Relaxed structures: Ca2Ni2GaC

One point defect at a time was put into Ca2Ni2GaC: C vacancy; Ga-on-Ca antisite; Ca interstitial. The perfect cell has 24 atoms. Its lattice was held, and the atoms relaxed.

Ca2Ni2GaC (Immm), relaxed in PBEsol:
{"group": "Immm", "cell": {"a": 3.977, "b": 6.066, "c": 8.685}, "sites": [["C", "2d", 0, 0.5, 0], ["Ca", "4i", 0, 0, 0.3107], ["Ga", "2b", 0, 0.5, 0.5], ["Ni", "4g", 0, 0.2105, 0]]}

Ca2Ni2GaC (Immm), relaxed in r2SCAN+rVV10:
{"group": "Immm", "cell": {"a": 3.986, "b": 6.065, "c": 8.736}, "sites": [["C", "2d", 0, 0.5, 0], ["Ca", "4i", 0, 0, 0.3105], ["Ga", "2b", 0, 0.5, 0.5], ["Ni", "4g", 0, 0.2106, 0]]}

A neutral C vacancy in Ca2Ni2GaC (Immm), 24-atom cell, relaxed in r2SCAN:
{"group": "Fmmm", "cell": {"a": 7.991, "b": 12.16, "c": 17.579}, "sites": [["C", "4b", 0, 0, 0.5], ["C", "8f", 0.25, 0.25, 0.25], ["Ca", "16m", 0, 0.2498, 0.1552], ["Ca", "16n", 0.2481, 0, 0.0943], ["Ga", "8e", 0.25, 0.25, 0], ["Ga", "8i", 0, 0, 0.2502], ["Ni", "8h", 0, 0.1423, 0], ["Ni", "8h", 0, 0.1451, 0.5], ["Ni", "16k", 0.25, 0.1054, 0.25]]}

A neutral C vacancy in Ca2Ni2GaC (Immm), 24-atom cell, relaxed in PBEsol:
{"group": "Fmmm", "cell": {"a": 7.955, "b": 12.131, "c": 17.371}, "sites": [["C", "4b", 0, 0, 0.5], ["C", "8f", 0.25, 0.25, 0.25], ["Ca", "16m", 0, 0.2495, 0.155], ["Ca", "16n", 0.2487, 0, 0.0947], ["Ga", "8e", 0.25, 0.25, 0], ["Ga", "8i", 0, 0, 0.2501], ["Ni", "8h", 0, 0.1397, 0], ["Ni", "8h", 0, 0.1455, 0.5], ["Ni", "16k", 0.25, 0.1052, 0.25]]}

A neutral C vacancy in Ca2Ni2GaC (Immm), 24-atom cell, relaxed in r2SCAN+rVV10:
{"group": "Fmmm", "cell": {"a": 7.972, "b": 12.13, "c": 17.472}, "sites": [["C", "4b", 0, 0, 0.5], ["C", "8f", 0.25, 0.25, 0.25], ["Ca", "16m", 0, 0.2498, 0.1549], ["Ca", "16n", 0.248, 0, 0.0945], ["Ga", "8e", 0.25, 0.25, 0], ["Ga", "8i", 0, 0, 0.2502], ["Ni", "8h", 0, 0.1413, 0], ["Ni", "8h", 0, 0.1454, 0.5], ["Ni", "16k", 0.25, 0.1053, 0.25]]}

A neutral Ga-on-Ca antisite in Ca2Ni2GaC (Immm), 24-atom cell, relaxed in r2SCAN:
{"group": "Fmm2", "cell": {"a": 7.991, "b": 12.16, "c": 17.579}, "sites": [["C", "8c", 0, 0.249, 0.0036], ["C", "8d", 0.2386, 0, 0.243], ["Ca", "4a", 0, 0, 0.3386], ["Ca", "4a", 0, 0, 0.6526], ["Ca", "4a", 0, 0, 0.8407], ["Ca", "8b", 0.25, 0.25, 0.0974], ["Ca", "8b", 0.25, 0.25, 0.4076], ["Ga", "4a", 0, 0, 0.1541], ["Ga", "8c", 0, 0.2453, 0.751], ["Ga", "8d", 0.2473, 0, 0.4984], ["Ni", "8c", 0, 0.1035, 0.011], ["Ni", "8c", 0, 0.107, 0.4986], ["Ni", "16e", 0.247, 0.1446, 0.2482]]}

A neutral Ga-on-Ca antisite in Ca2Ni2GaC (Immm), 24-atom cell, relaxed in PBEsol:
{"group": "Fmm2", "cell": {"a": 7.955, "b": 12.131, "c": 17.371}, "sites": [["C", "8c", 0, 0.2489, 0.0036], ["C", "8d", 0.2388, 0, 0.2426], ["Ca", "4a", 0, 0, 0.3386], ["Ca", "4a", 0, 0, 0.6523], ["Ca", "4a", 0, 0, 0.8411], ["Ca", "8b", 0.25, 0.25, 0.0974], ["Ca", "8b", 0.25, 0.25, 0.4074], ["Ga", "4a", 0, 0, 0.1534], ["Ga", "8c", 0, 0.2462, 0.751], ["Ga", "8d", 0.248, 0, 0.4985], ["Ni", "8c", 0, 0.1034, 0.0118], ["Ni", "8c", 0, 0.1066, 0.4983], ["Ni", "16e", 0.2476, 0.1448, 0.2484]]}

A neutral Ga-on-Ca antisite in Ca2Ni2GaC (Immm), 24-atom cell, relaxed in r2SCAN+rVV10:
{"group": "Fmm2", "cell": {"a": 7.972, "b": 12.13, "c": 17.472}, "sites": [["C", "8c", 0, 0.2489, 0.0036], ["C", "8d", 0.2379, 0, 0.2426], ["Ca", "4a", 0, 0, 0.3391], ["Ca", "4a", 0, 0, 0.6524], ["Ca", "4a", 0, 0, 0.8411], ["Ca", "8b", 0.25, 0.25, 0.0976], ["Ca", "8b", 0.25, 0.25, 0.4072], ["Ga", "4a", 0, 0, 0.1539], ["Ga", "8c", 0, 0.2452, 0.7511], ["Ga", "8d", 0.2475, 0, 0.4984], ["Ni", "8c", 0, 0.1033, 0.0115], ["Ni", "8c", 0, 0.1068, 0.4984], ["Ni", "16e", 0.2468, 0.1448, 0.2482]]}

A neutral Ca interstitial in Ca2Ni2GaC (Immm), 24-atom cell, relaxed in r2SCAN:
25
Lattice="3.9955 -6.0801 0 3.9955 6.0801 0 3.9955 0 8.7894" pbc="T T T"
Ni 3.959 -4.839 0.026
Ni 4.032 -1.311 0.026
Ni 4.032 1.241 0.026
Ni 3.959 4.769 0.026
Ga 5.993 -0.035 1.045
Ca 5.993 -3.056 1.621
Ca 5.993 2.986 1.621
Ca 3.689 -0.035 2.694
Ca 8.297 -0.035 2.694
C 5.993 -0.035 3.702
Ni 5.993 -1.786 4.116
Ni 5.993 1.717 4.116
Ga 3.995 3.005 4.384
Ga 7.991 3.005 4.384
Ni 5.993 -4.347 4.563
Ni 5.993 4.277 4.563
C 9.989 -0.035 4.662
Ca 4.378 -0.035 5.696
Ca 7.609 -0.035 5.696
Ca 5.993 -2.857 7.112
Ca 5.993 2.788 7.112
Ca 9.989 -0.035 7.214
Ga 5.993 -0.035 8.655
C 7.991 -3.075 8.755
C 7.991 3.005 8.755

A neutral Ca interstitial in Ca2Ni2GaC (Immm), 24-atom cell, relaxed in PBEsol:
25
Lattice="3.9774 -6.0655 0 3.9774 6.0655 0 3.9774 0 8.6853" pbc="T T T"
Ni 3.937 -4.832 0.035
Ni 4.018 -1.303 0.035
Ni 4.018 1.234 0.035
Ni 3.937 4.762 0.035
Ga 5.966 -0.035 1.12
Ca 5.966 -3.06 1.601
Ca 5.966 2.991 1.601
Ca 3.639 -0.035 2.662
Ca 8.293 -0.035 2.662
C 5.966 -0.035 3.567
Ni 5.966 -1.781 4.043
Ni 5.966 1.711 4.043
Ga 3.977 2.998 4.323
Ga 7.955 2.998 4.323
Ni 5.966 -4.333 4.514
Ni 5.966 4.264 4.514
C 9.944 -0.035 4.636
Ca 4.368 -0.035 5.618
Ca 7.565 -0.035 5.618
Ca 5.966 -2.85 7.024
Ca 5.966 2.78 7.024
Ca 9.944 -0.035 7.169
Ga 5.966 -0.035 8.535
C 7.955 -3.067 8.651
C 7.955 2.998 8.651

A neutral Ca interstitial in Ca2Ni2GaC (Immm), 24-atom cell, relaxed in r2SCAN+rVV10:
25
Lattice="3.9861 -6.0652 0 3.9861 6.0652 0 3.9861 0 8.7359" pbc="T T T"
Ni 3.948 -4.829 0.03
Ni 4.024 -1.306 0.03
Ni 4.024 1.236 0.03
Ni 3.948 4.76 0.03
Ga 5.979 -0.035 1.078
Ca 5.979 -3.053 1.614
Ca 5.979 2.984 1.614
Ca 3.663 -0.035 2.675
Ca 8.295 -0.035 2.675
C 5.979 -0.035 3.633
Ni 5.979 -1.782 4.08
Ni 5.979 1.713 4.08
Ga 3.986 2.998 4.354
Ga 7.972 2.998 4.354
Ni 5.979 -4.334 4.538
Ni 5.979 4.265 4.538
C 9.965 -0.035 4.646
Ca 4.372 -0.035 5.661
Ca 7.586 -0.035 5.661
Ca 5.979 -2.851 7.063
Ca 5.979 2.781 7.063
Ca 9.965 -0.035 7.189
Ga 5.979 -0.035 8.595
C 7.972 -3.067 8.701
C 7.972 2.998 8.701
